Relaxed structures: Pbam Ca2SnO4(010) on Fd-3m CoAl2O4(111)

3 cells of Ca2SnO4(010) on 2 of CoAl2O4(111), with [100] along [10-1]; the film is strained by +0.8% and −0.8% in the plane and +0.1% along its normal. The learned potential PET-MAD placed the film on the substrate, for up to three pairs of terminations. DFT then relaxed up to 6 Å on each side of the interface, with the rest of the substrate held and the rest of the film rigid, and the same atoms of each slab alone.

The interface (32 Al, 24 Ca, 16 Co, 112 O and 12 Sn atoms), relaxed in r2SCAN+rVV10:
196
Lattice="5.7049 0 0 0 9.8811 0 0 0 53.76" pbc="T T F"
O 3.497 2.954 7.452
Co 3.977 4.38 8.564
Al 2.922 1.982 8.721
Co 0.014 0.036 9.398
O 1.588 1.062 9.581
O 4.103 0.99 9.713
O 4.412 5.747 9.773
O 0.009 8.125 9.805
O 2.784 8.288 9.879
O 2.813 3.254 9.991
O 5.609 3.371 9.977
Al 4.222 7.389 10.595
Al 2.874 0.005 10.829
Al 1.354 2.588 10.873
Al 1.383 7.635 10.885
Al 4.23 2.523 10.977
Al 5.468 4.9 10.981
O 0.082 6.554 11.716
O 2.8 1.614 11.827
O 2.814 6.805 11.897
O 4.119 8.982 11.94
O 5.681 1.839 11.976
O 1.177 4.081 12.011
O 1.576 9.065 12.001
O 4.347 4.019 12.126
Co 5.654 0.018 12.64
Co 2.751 5.017 12.611
Al 5.691 3.296 13.239
Al 2.88 8.249 13.166
Co 0.005 6.59 13.726
Co 2.846 1.641 13.772
O 1.263 2.565 14.428
O 4.442 2.565 14.428
O 0 4.752 14.428
O 1.59 7.505 14.428
O 4.115 7.505 14.428
O 2.852 9.692 14.428
O 0 0 14.562
O 2.852 4.941 14.562
Al 0 1.647 15.526
Al 1.426 4.117 15.526
Al 4.279 4.117 15.526
Al 2.852 6.587 15.526
Al 1.426 9.058 15.526
Al 4.279 9.058 15.526
O 0 3.294 16.49
O 2.852 8.234 16.49
O 1.263 0.729 16.624
O 4.442 0.729 16.624
O 2.852 3.482 16.624
O 1.59 5.67 16.624
O 4.115 5.67 16.624
O 0 8.423 16.624
Co 2.852 1.647 17.273
Co 0 6.587 17.273
Al 0 0 17.855
Al 2.852 4.941 17.855
Co 0 3.294 18.437
Co 2.852 8.234 18.437
O 0 1.458 19.086
O 1.59 4.212 19.086
O 4.115 4.212 19.086
O 2.852 6.399 19.086
O 1.263 9.152 19.086
O 4.442 9.152 19.086
O 2.852 1.647 19.22
O 0 6.587 19.22
Al 1.426 0.823 20.184
Al 4.279 0.823 20.184
Al 2.852 3.294 20.184
Al 1.426 5.764 20.184
Al 4.279 5.764 20.184
Al 0 8.234 20.184
O 0 0 21.148
O 2.852 4.941 21.148
O 2.852 0.189 21.282
O 1.59 2.376 21.282
O 4.115 2.376 21.282
O 0 5.129 21.282
O 1.263 7.316 21.282
O 4.442 7.316 21.282
Co 0.002 3.295 21.947
Co 2.859 8.238 21.986
Al 2.832 1.647 22.489
Al 0.015 6.571 22.523
Co 2.82 4.905 23.088
Co 5.624 9.836 23.083
O 1.506 0.932 23.659
O 4.044 0.86 23.723
O 2.852 3.075 23.741
O 4.446 5.779 23.698
O 1.274 5.867 23.749
O 5.663 8.03 23.788
O 0.029 3.263 23.888
O 2.909 8.292 24.006
Al 2.614 0.049 24.777
Al 4.257 2.386 24.808
Al 4.245 7.2 24.825
Al 1.437 2.454 24.853
Al 0.057 4.922 24.89
Al 1.367 7.41 24.984
O 2.833 1.556 25.786
O 5.658 6.559 25.813
O 5.665 1.655 25.852
O 4.487 3.929 25.888
O 2.834 6.774 25.895
O 1.3 3.989 25.993
O 1.49 9.049 25.984
Co 3.031 4.987 26.524
Co 5.573 9.751 26.709
Al 5.625 3.047 27.079
O 4.335 9.13 27.891
Ca 2.731 0.932 28.1
O 1.123 2.439 28.194
O 4.27 2.649 28.223
Ca 2.513 7.533 28.174
O 3.672 5.657 28.273
Ca 2.515 3.959 28.993
O 0.553 7.272 29.513
O 0.909 0.38 29.608
Sn 5.442 2.247 29.842
O 0.467 4.263 29.8
Sn 5.105 8.951 29.992
Sn 4.854 5.768 30.085
O 3.925 0.801 30.295
O 3.641 7.527 30.338
O 3.606 4.29 30.831
Ca 1.909 0.724 31.755
O 0.221 2.336 31.79
Ca 1.753 7.376 31.789
O 0.092 8.994 31.92
Ca 1.657 4.156 32.02
O 0.015 5.854 31.969
O 2.976 2.42 33.036
Ca 4.556 4.11 33.037
O 2.979 9.041 33.029
Ca 4.704 0.799 33.119
O 2.939 5.798 33.059
Ca 4.643 7.418 33.22
O 0.893 0.815 34.432
O 0.893 4.109 34.432
O 0.893 7.402 34.432
Sn 2.19 2.458 34.906
Sn 2.19 5.752 34.906
Sn 2.19 9.045 34.906
O 3.487 0.808 35.38
O 3.487 4.102 35.38
O 3.487 7.395 35.38
Ca 5.449 0.825 36.666
Ca 5.449 4.119 36.666
Ca 5.449 7.412 36.666
O 1.414 2.47 36.777
O 1.414 5.764 36.777
O 1.414 9.057 36.777
O 4.266 2.471 37.879
O 4.266 5.765 37.879
O 4.266 9.058 37.879
Ca 2.597 0.825 37.989
Ca 2.597 4.119 37.989
Ca 2.597 7.412 37.989
O 0.635 0.808 39.276
O 0.635 4.102 39.276
O 0.635 7.396 39.276
Sn 5.042 2.459 39.75
Sn 5.042 5.753 39.75
Sn 5.042 9.046 39.75
O 3.746 0.816 40.223
O 3.746 4.11 40.223
O 3.746 7.404 40.223
Ca 1.784 0.798 41.51
Ca 1.784 4.092 41.51
Ca 1.784 7.386 41.51
O 0.119 2.452 41.605
O 0.119 5.746 41.605
O 0.119 9.039 41.605
O 2.979 2.45 42.724
O 2.979 5.744 42.724
O 2.979 9.038 42.724
Ca 4.63 0.806 42.782
Ca 4.63 4.099 42.782
Ca 4.63 7.393 42.782
O 0.924 0.803 44.026
O 0.924 4.096 44.026
O 0.924 7.39 44.026
Sn 2.203 2.45 44.601
Sn 2.203 5.744 44.601
Sn 2.203 9.038 44.601
O 3.53 0.804 45.031
O 3.53 4.098 45.031
O 3.53 7.391 45.031
Ca 5.538 0.802 46.109
Ca 5.538 4.096 46.109
Ca 5.538 7.389 46.109
O 1.18 2.449 46.339
O 1.18 5.743 46.339
O 1.18 9.037 46.339

The strained slab of Pbam Ca2SnO4(010) alone (24 Ca, 48 O and 12 Sn atoms), relaxed in r2SCAN+rVV10:
84
Lattice="5.7049 0 0 0 9.8811 0 0 0 32" pbc="T T F"
O 4.026 2.451 6.98
O 4.026 5.745 6.98
O 4.026 9.039 6.98
Ca 2.682 0.804 7.221
Ca 2.682 4.098 7.22
Ca 2.682 7.392 7.221
O 0.667 0.805 8.286
O 0.667 4.098 8.286
O 0.667 7.392 8.286
Sn 5.051 2.451 8.714
Sn 5.051 5.745 8.714
Sn 5.051 9.039 8.714
O 3.77 0.805 9.292
O 3.77 4.098 9.292
O 3.77 7.392 9.292
Ca 1.775 0.804 10.552
O 0.121 2.451 10.593
Ca 1.775 4.098 10.551
O 0.121 5.745 10.593
Ca 1.775 7.392 10.552
O 0.121 9.039 10.593
O 2.968 2.451 11.723
O 2.968 5.745 11.723
O 2.968 9.038 11.723
Ca 4.633 0.804 11.805
Ca 4.634 4.098 11.805
Ca 4.633 7.391 11.805
O 0.891 0.807 13.107
O 0.891 4.101 13.107
O 0.891 7.395 13.107
Sn 2.187 2.45 13.581
Sn 2.187 5.744 13.581
Sn 2.187 9.038 13.581
O 3.484 0.8 14.055
O 3.484 4.094 14.055
O 3.484 7.388 14.055
Ca 5.446 0.818 15.342
Ca 5.446 4.111 15.342
Ca 5.446 7.405 15.342
O 1.411 2.462 15.453
O 1.411 5.756 15.453
O 1.411 9.05 15.453
O 4.264 2.463 16.554
O 4.264 5.757 16.554
O 4.264 9.051 16.554
Ca 2.594 0.818 16.665
Ca 2.594 4.111 16.665
Ca 2.594 7.405 16.665
O 0.632 0.801 17.951
O 0.632 4.095 17.951
O 0.632 7.388 17.951
Sn 5.04 2.451 18.425
Sn 5.04 5.745 18.425
Sn 5.04 9.039 18.425
O 3.743 0.809 18.898
O 3.743 4.102 18.898
O 3.743 7.396 18.898
Ca 1.781 0.791 20.185
Ca 1.781 4.085 20.185
Ca 1.781 7.378 20.185
O 0.116 2.445 20.28
O 0.116 5.738 20.28
O 0.116 9.032 20.28
O 2.976 2.443 21.399
O 2.976 5.736 21.399
O 2.976 9.03 21.399
Ca 4.627 0.798 21.457
Ca 4.627 4.092 21.457
Ca 4.627 7.386 21.457
O 0.921 0.795 22.702
O 0.921 4.089 22.702
O 0.921 7.383 22.702
Sn 2.2 2.443 23.276
Sn 2.2 5.737 23.276
Sn 2.2 9.03 23.276
O 3.527 0.796 23.706
O 3.527 4.09 23.706
O 3.527 7.384 23.706
Ca 5.535 0.795 24.784
Ca 5.535 4.088 24.784
Ca 5.535 7.382 24.784
O 1.177 2.442 25.014
O 1.177 5.735 25.014
O 1.177 9.029 25.014

The interface (32 Al, 24 Ca, 16 Co, 112 O and 12 Sn atoms), relaxed in r2SCAN+rVV10:
196
Lattice="5.7049 0 0 0 9.8811 0 0 0 53.76" pbc="T T F"
O 3.497 2.954 7.26
Co 3.977 4.38 8.372
Al 2.922 1.982 8.53
Co 0.014 0.036 9.206
O 1.588 1.062 9.389
O 4.103 0.99 9.522
O 4.412 5.747 9.582
O 0.009 8.125 9.614
O 2.784 8.288 9.688
O 2.813 3.254 9.8
O 5.609 3.371 9.786
Al 4.222 7.389 10.404
Al 2.874 0.005 10.637
Al 1.354 2.588 10.682
Al 1.383 7.635 10.694
Al 4.23 2.523 10.786
Al 5.468 4.9 10.79
O 0.082 6.554 11.525
O 2.8 1.614 11.636
O 2.814 6.805 11.706
O 4.119 8.982 11.749
O 5.681 1.839 11.785
O 1.177 4.081 11.819
O 1.576 9.065 11.809
O 4.347 4.019 11.935
Co 5.654 0.018 12.449
Co 2.751 5.017 12.42
Al 5.691 3.296 13.048
Al 2.88 8.249 12.975
Co 0.005 6.59 13.534
Co 2.846 1.641 13.581
O 1.263 2.565 14.237
O 4.442 2.565 14.237
O 0 4.752 14.237
O 1.59 7.505 14.237
O 4.115 7.505 14.237
O 2.852 9.692 14.237
O 0 0 14.37
O 2.852 4.941 14.37
Al 0 1.647 15.335
Al 1.426 4.117 15.335
Al 4.279 4.117 15.335
Al 2.852 6.587 15.335
Al 1.426 9.058 15.335
Al 4.279 9.058 15.335
O 0 3.294 16.299
O 2.852 8.234 16.299
O 1.263 0.729 16.432
O 4.442 0.729 16.432
O 2.852 3.482 16.432
O 1.59 5.67 16.432
O 4.115 5.67 16.432
O 0 8.423 16.432
Co 2.852 1.647 17.081
Co 0 6.587 17.081
Al 0 0 17.664
Al 2.852 4.941 17.664
Co 0 3.294 18.246
Co 2.852 8.234 18.246
O 0 1.458 18.895
O 1.59 4.212 18.895
O 4.115 4.212 18.895
O 2.852 6.399 18.895
O 1.263 9.152 18.895
O 4.442 9.152 18.895
O 2.852 1.647 19.028
O 0 6.587 19.028
Al 1.426 0.823 19.993
Al 4.279 0.823 19.993
Al 2.852 3.294 19.993
Al 1.426 5.764 19.993
Al 4.279 5.764 19.993
Al 0 8.234 19.993
O 0 0 20.957
O 2.852 4.941 20.957
O 2.852 0.189 21.09
O 1.59 2.376 21.09
O 4.115 2.376 21.09
O 0 5.129 21.09
O 1.263 7.316 21.09
O 4.442 7.316 21.09
Co 5.699 3.294 21.728
Co 2.858 8.233 21.809
Al 2.859 1.646 22.309
Al 0.014 6.601 22.317
Co 2.775 4.881 22.896
Co 5.612 9.842 22.9
O 1.513 0.926 23.486
O 2.842 3.05 23.543
O 4.406 5.793 23.473
O 1.259 5.902 23.519
O 4.054 0.859 23.622
O 5.651 8.041 23.583
O 5.581 3.21 23.652
O 2.915 8.281 23.835
Al 2.643 0.069 24.618
Al 1.379 2.446 24.569
Al 5.666 4.947 24.584
Al 4.247 7.205 24.618
Al 4.238 2.429 24.733
Al 1.383 7.416 24.834
O 1.26 4.022 25.41
O 5.655 6.566 25.585
O 2.841 1.588 25.69
O 1.505 9.063 25.733
O 0.057 1.819 25.822
O 4.452 4.038 25.807
O 2.899 6.785 25.799
Co 2.723 4.925 26.254
Co 0.201 0.075 26.711
Al 0.219 3.441 26.901
O 1.637 4.235 27.701
Ca 3.288 1.37 28.214
Ca 3.419 7.689 28.168
O 4.965 9.575 28.187
O 5.077 2.887 28.375
O 4.957 6.246 28.728
Ca 3.506 4.545 28.871
O 2.139 9.546 29.506
O 2.173 2.778 29.741
Ca 0.579 4.651 29.715
O 2.171 6.32 29.657
Ca 0.421 7.856 29.735
Ca 0.423 1.295 29.824
O 4.234 1.258 31.078
O 4.227 4.525 31.095
O 4.235 7.937 31.077
Sn 2.938 6.274 31.517
Sn 2.905 9.52 31.456
Sn 2.903 2.89 31.586
O 1.6 1.239 32.008
O 1.643 4.596 31.973
O 1.61 7.896 31.954
Ca 5.348 1.261 33.299
Ca 5.371 4.579 33.258
Ca 5.36 7.894 33.266
O 3.691 2.92 33.427
O 3.701 6.235 33.377
O 3.663 9.52 33.366
O 0.838 2.933 34.477
O 0.838 6.226 34.477
O 0.838 9.52 34.477
Ca 2.507 1.287 34.587
Ca 2.507 4.58 34.587
Ca 2.507 7.874 34.587
O 4.469 1.27 35.874
O 4.469 4.564 35.874
O 4.469 7.858 35.874
Sn 0.062 2.921 36.348
Sn 0.062 6.214 36.348
Sn 0.062 9.508 36.348
O 1.359 1.278 36.821
O 1.359 4.572 36.821
O 1.359 7.865 36.821
Ca 3.321 1.26 38.108
Ca 3.321 4.554 38.108
Ca 3.321 7.848 38.108
O 4.992 2.909 38.219
O 4.992 6.203 38.219
O 4.992 9.497 38.219
O 2.139 2.909 39.319
O 2.139 6.203 39.319
O 2.139 9.497 39.319
Ca 0.468 1.261 39.431
Ca 0.468 4.555 39.431
Ca 0.468 7.849 39.431
O 4.211 1.277 40.717
O 4.211 4.57 40.717
O 4.211 7.864 40.717
Sn 2.915 2.92 41.191
Sn 2.915 6.213 41.191
Sn 2.915 9.507 41.191
O 1.617 1.27 41.631
O 1.617 4.563 41.631
O 1.617 7.857 41.631
Ca 5.363 1.273 42.881
Ca 5.363 4.567 42.881
Ca 5.363 7.86 42.881
O 3.691 2.92 43.063
O 3.691 6.214 43.063
O 3.691 9.507 43.063
O 0.854 2.92 44.079
O 0.854 6.213 44.079
O 0.854 9.507 44.079
Ca 2.51 1.272 44.329
Ca 2.51 4.566 44.329
Ca 2.51 7.86 44.329
O 4.451 1.274 45.537
O 4.451 4.567 45.537
O 4.451 7.861 45.537
Sn 0.03 2.921 45.905
Sn 0.03 6.215 45.905
Sn 0.03 9.508 45.905
O 1.149 1.274 46.508
O 1.149 4.568 46.508
O 1.149 7.862 46.508

The strained slab of Pbam Ca2SnO4(010) alone (24 Ca, 48 O and 12 Sn atoms), relaxed in r2SCAN+rVV10:
84
Lattice="5.7049 0 0 0 9.8811 0 0 0 32" pbc="T T F"
Ca 3.584 1.287 7.078
O 5.045 2.933 7.061
Ca 3.583 4.58 7.078
O 5.045 6.227 7.061
Ca 3.583 7.874 7.077
O 5.045 9.521 7.061
O 2.185 2.933 8.044
O 2.185 6.227 8.044
O 2.185 9.521 8.044
Ca 0.492 1.286 8.196
Ca 0.492 4.58 8.196
Ca 0.492 7.874 8.197
O 4.203 1.286 9.503
O 4.203 4.58 9.503
O 4.202 7.874 9.503
Sn 2.909 2.933 9.951
Sn 2.909 6.227 9.951
Sn 2.909 9.521 9.951
O 1.612 1.286 10.412
O 1.612 4.58 10.412
O 1.612 7.874 10.412
Ca 5.351 1.286 11.706
Ca 5.351 4.579 11.706
Ca 5.351 7.873 11.706
O 3.679 2.933 11.82
O 3.68 6.227 11.82
O 3.679 9.521 11.82
O 0.828 2.935 12.905
O 0.828 6.229 12.905
O 0.828 9.523 12.905
Ca 2.498 1.289 13.016
Ca 2.498 4.583 13.016
Ca 2.498 7.877 13.016
O 4.46 1.273 14.303
O 4.46 4.566 14.303
O 4.46 7.86 14.303
Sn 0.052 2.923 14.777
Sn 0.052 6.217 14.777
Sn 0.052 9.511 14.777
O 1.349 1.28 15.25
O 1.349 4.574 15.25
O 1.349 7.868 15.25
Ca 3.311 1.263 16.536
Ca 3.311 4.556 16.536
Ca 3.311 7.85 16.536
O 4.983 2.912 16.648
O 4.983 6.205 16.648
O 4.983 9.499 16.648
O 2.13 2.912 17.748
O 2.13 6.206 17.748
O 2.13 9.499 17.748
Ca 0.458 1.264 17.859
Ca 0.458 4.558 17.859
Ca 0.458 7.851 17.859
O 4.202 1.279 19.145
O 4.202 4.573 19.145
O 4.202 7.867 19.145
Sn 2.905 2.922 19.619
Sn 2.905 6.216 19.619
Sn 2.905 9.509 19.619
O 1.608 1.272 20.06
O 1.608 4.566 20.06
O 1.608 7.86 20.06
Ca 5.354 1.275 21.31
Ca 5.354 4.569 21.31
Ca 5.354 7.863 21.31
O 3.682 2.922 21.492
O 3.682 6.216 21.492
O 3.682 9.51 21.492
O 0.845 2.922 22.508
O 0.845 6.216 22.508
O 0.845 9.509 22.508
Ca 2.501 1.275 22.758
Ca 2.501 4.569 22.758
Ca 2.501 7.862 22.758
O 4.441 1.276 23.965
O 4.441 4.57 23.965
O 4.441 7.863 23.965
Sn 0.02 2.924 24.334
Sn 0.02 6.217 24.334
Sn 0.02 9.511 24.334
O 1.14 1.276 24.937
O 1.14 4.57 24.937
O 1.14 7.864 24.937

The interface (32 Al, 24 Ca, 16 Co, 112 O and 12 Sn atoms), relaxed in r2SCAN+rVV10:
196
Lattice="5.7049 0 0 0 9.8811 0 0 0 53.76" pbc="T T F"
O 0.634 7.899 7.263
Co 1.117 9.325 8.376
Al 0.065 6.923 8.533
Co 2.865 4.976 9.211
O 4.44 6 9.392
O 1.248 5.93 9.522
O 1.556 0.803 9.588
O 2.86 3.181 9.614
O 5.634 3.349 9.694
O 5.665 8.195 9.803
O 2.756 8.313 9.788
Al 1.367 2.448 10.407
Al 0.02 4.945 10.642
Al 4.235 2.695 10.699
Al 4.205 7.527 10.683
Al 1.376 7.465 10.788
Al 2.613 9.84 10.793
O 2.935 1.612 11.527
O 5.653 6.555 11.638
O 5.666 1.865 11.711
O 1.264 4.042 11.753
O 4.428 4.125 11.813
O 2.826 6.78 11.788
O 4.032 9.019 11.819
O 1.494 8.958 11.938
Co 5.603 0.077 12.422
Co 2.801 4.958 12.453
Al 0.027 3.308 12.979
Al 2.839 8.237 13.051
Co 2.858 1.649 13.537
Co 5.698 6.581 13.584
O 1.263 2.565 14.239
O 4.442 2.565 14.239
O 0 4.752 14.239
O 1.59 7.505 14.239
O 4.115 7.505 14.239
O 2.852 9.692 14.239
O 0 0 14.372
O 2.852 4.941 14.372
Al 0 1.647 15.337
Al 1.426 4.117 15.337
Al 4.279 4.117 15.337
Al 2.852 6.587 15.337
Al 1.426 9.058 15.337
Al 4.279 9.058 15.337
O 0 3.294 16.301
O 2.852 8.234 16.301
O 1.263 0.729 16.434
O 4.442 0.729 16.434
O 2.852 3.482 16.434
O 1.59 5.67 16.434
O 4.115 5.67 16.434
O 0 8.423 16.434
Co 2.852 1.647 17.083
Co 0 6.587 17.083
Al 0 0 17.666
Al 2.852 4.941 17.666
Co 0 3.294 18.248
Co 2.852 8.234 18.248
O 0 1.458 18.897
O 1.59 4.212 18.897
O 4.115 4.212 18.897
O 2.852 6.399 18.897
O 1.263 9.152 18.897
O 4.442 9.152 18.897
O 2.852 1.647 19.03
O 0 6.587 19.03
Al 1.426 0.823 19.995
Al 4.279 0.823 19.995
Al 2.852 3.294 19.995
Al 1.426 5.764 19.995
Al 4.279 5.764 19.995
Al 0 8.234 19.995
O 0 0 20.959
O 2.852 4.941 20.959
O 2.852 0.189 21.092
O 1.59 2.376 21.092
O 4.115 2.376 21.092
O 0 5.129 21.092
O 1.263 7.316 21.092
O 4.442 7.316 21.092
Co 2.849 8.241 21.748
Co 0.009 3.292 21.787
Al 5.694 6.588 22.275
Al 2.88 1.631 22.36
Co 2.747 4.853 22.909
Co 5.633 9.857 22.91
O 4.346 5.867 23.374
O 1.578 0.817 23.527
O 1.167 5.793 23.515
O 5.677 8.014 23.548
O 4.1 0.913 23.641
O 2.801 3.057 23.64
O 2.791 8.255 23.69
O 0.067 3.303 23.786
Al 5.439 4.958 24.495
Al 4.227 7.347 24.534
Al 1.367 2.246 24.615
Al 1.362 7.293 24.646
Al 2.826 9.864 24.718
Al 4.226 2.492 24.951
O 2.852 6.6 25.528
O 5.618 6.467 25.561
O 2.751 1.619 25.722
O 4.384 4.148 25.701
O 0.053 1.806 25.775
O 4.103 8.873 25.77
O 1.549 8.864 25.877
Co 5.592 0.019 26.482
Al 2.903 7.907 26.684
Co 4.67 5.412 27.165
Ca 1.212 2.242 28.198
O 2.589 7.228 28.164
O 5.55 0.497 28.36
O 5.51 4.012 28.353
O 5.316 6.993 28.393
Ca 1.353 5.562 28.804
Ca 1.153 8.689 28.908
O 3.226 2.241 29.679
O 3.242 5.352 29.919
O 3.178 8.975 29.933
Sn 4.512 0.619 30.207
Sn 4.592 3.835 30.229
Sn 4.364 7.147 30.163
O 0.167 2.198 30.559
O 0.119 5.514 30.793
O 0.027 8.779 30.804
Ca 2.09 2.219 31.946
O 3.787 0.643 32.121
O 3.804 3.796 32.116
Ca 2.104 5.47 32.09
O 3.704 7.147 32.075
Ca 2.104 8.835 32.097
O 0.907 0.582 33.208
O 0.91 3.839 33.209
O 0.898 7.156 33.221
Ca 4.95 5.503 33.274
Ca 4.943 8.806 33.27
Ca 4.928 2.212 33.374
O 2.977 2.216 34.603
O 2.977 5.509 34.603
O 2.977 8.803 34.603
Sn 1.681 0.565 35.077
Sn 1.681 3.859 35.077
Sn 1.681 7.152 35.077
O 0.384 2.209 35.551
O 0.384 5.503 35.551
O 0.384 8.796 35.551
Ca 4.126 2.226 36.838
Ca 4.126 5.52 36.838
Ca 4.126 8.813 36.838
O 2.456 0.577 36.948
O 2.456 3.871 36.948
O 2.456 7.165 36.948
O 5.309 0.578 38.05
O 5.309 3.872 38.05
O 5.309 7.165 38.05
Ca 1.273 2.226 38.16
Ca 1.273 5.519 38.16
Ca 1.273 8.813 38.16
O 3.236 2.209 39.447
O 3.236 5.503 39.447
O 3.236 8.797 39.447
Sn 4.533 0.566 39.921
Sn 4.533 3.86 39.921
Sn 4.533 7.153 39.921
O 0.125 2.217 40.394
O 0.125 5.511 40.394
O 0.125 8.804 40.394
Ca 2.087 2.199 41.681
Ca 2.087 5.493 41.681
Ca 2.087 8.787 41.681
O 3.751 0.559 41.776
O 3.751 3.853 41.776
O 3.751 7.146 41.776
O 0.892 0.557 42.895
O 0.892 3.851 42.895
O 0.892 7.145 42.895
Ca 4.945 2.207 42.953
Ca 4.945 5.5 42.953
Ca 4.945 8.794 42.953
O 2.946 2.204 44.198
O 2.946 5.497 44.198
O 2.946 8.791 44.198
Sn 1.668 0.558 44.772
Sn 1.668 3.851 44.772
Sn 1.668 7.145 44.772
O 0.341 2.205 45.202
O 0.341 5.499 45.202
O 0.341 8.792 45.202
Ca 4.037 2.203 46.28
Ca 4.037 5.497 46.28
Ca 4.037 8.79 46.28
O 2.69 0.556 46.51
O 2.69 3.85 46.51
O 2.69 7.144 46.51
